Relaxed point defects in HgCdTe2 (R3m)

Each is one defect in a periodic cell, named by the atoms that it adds and removes. Nearby atoms may have rearranged, and its site needn't be the most stable one. Unless it was free, the lattice is the bulk crystal's, which may come from another functional.

One interstitial Ar atom (ArCd16Hg16Te32), relaxed in r2SCAN+rVV10 with the lattice free:
65
Lattice="-9.2622 -5.3475 -7.5491 0 -10.695 7.5491 -18.5243 -10.695 7.5491" pbc="T T T"
Ar -11.589 -6.695 -6.575
Te -16.214 -9.365 -4.695
Te -11.589 -9.431 -4.661
Te -9.219 -5.326 -4.661
Cd -6.943 -6.693 -3.759
Cd -4.655 -2.691 -3.774
Cd -11.589 -6.695 -3.618
Te -25.335 -14.631 -0.967
Te -16.366 -14.631 -0.967
Te -4.67 -2.7 -0.964
Te -20.851 -14.697 -0.946
Te -18.552 -10.715 -0.946
Te -13.899 -10.703 -0.927
Te -9.279 -10.703 -0.927
Te -6.963 -6.691 -0.927
Te -11.589 -6.695 -0.832
Hg -27.591 -15.934 -0.064
Hg -14.111 -15.934 -0.064
Hg -23.099 -16.092 0.037
Hg -18.603 -16.092 0.037
Hg -11.589 -12.058 0.011
Hg -16.22 -11.965 0.037
Hg -6.958 -11.965 0.037
Hg -4.709 -8.07 0.037
Hg -13.931 -8.047 0.023
Hg -9.246 -8.047 0.023
Hg -6.944 -4.013 0.011
Hg -20.851 -12.042 0.058
Te -25.488 -20.06 2.855
Te -20.851 -20.074 2.855
Te -23.156 -16.058 2.858
Te -18.546 -16.058 2.858
Te -13.959 -16.021 2.888
Te -20.851 -12.042 2.877
Te -16.221 -12.031 2.858
Te -11.589 -12.049 2.855
Te -6.956 -12.031 2.858
Te -13.895 -8.026 2.855
Te -9.283 -8.026 2.855
Te -4.652 -8.039 2.858
Cd -20.851 -17.402 3.754
Cd -16.235 -17.388 3.79
Cd -18.523 -13.386 3.775
Cd -13.913 -13.367 3.79
Cd -9.264 -13.367 3.79
Cd -16.209 -9.362 3.754
Cd -11.589 -9.381 3.766
Cd -6.968 -9.362 3.754
Cd -2.327 -9.354 3.775
Cd -9.262 -5.351 3.766
Cd -4.648 -5.372 3.79
Cd -0.005 -5.372 3.79
Te -23.15 -21.41 6.603
Te -20.851 -17.559 6.583
Te -16.215 -17.386 6.622
Te -18.507 -13.395 6.586
Te -13.905 -13.385 6.622
Te -9.273 -13.385 6.622
Te -2.327 -9.336 6.586
Hg -20.851 -14.955 7.486
Hg -18.468 -18.765 7.586
Hg -16.234 -14.708 7.56
Hg -11.589 -14.685 7.572
Te -18.526 -18.734 10.407
Cd -13.915 -16.046 11.315
